Relaxed crystal structures

NaTlTe (Pnma), relaxed in r2SCAN+rVV10:
{"group": "Pnma", "cell": {"a": 8, "b": 5.124, "c": 9.145}, "sites": [["Na", "4c", 0.147, 0.25, 0.0811], ["Tl", "4c", 0.0129, 0.25, 0.6938], ["Te", "4c", 0.7516, 0.25, 0.0909]]}

SrYCuTe3 (Pnma), relaxed in r2SCAN+rVV10:
{"group": "Pnma", "cell": {"a": 11.34, "b": 4.323, "c": 14.411}, "sites": [["Sr", "4c", 0.2705, 0.25, 0.4964], ["Y", "4c", 0.0183, 0.25, 0.2545], ["Cu", "4c", 0.2407, 0.25, 0.7792], ["Te", "4c", 0.2651, 0.25, 0.1713], ["Te", "4c", 0.5511, 0.25, 0.6131], ["Te", "4c", 0.9179, 0.25, 0.6049]]}
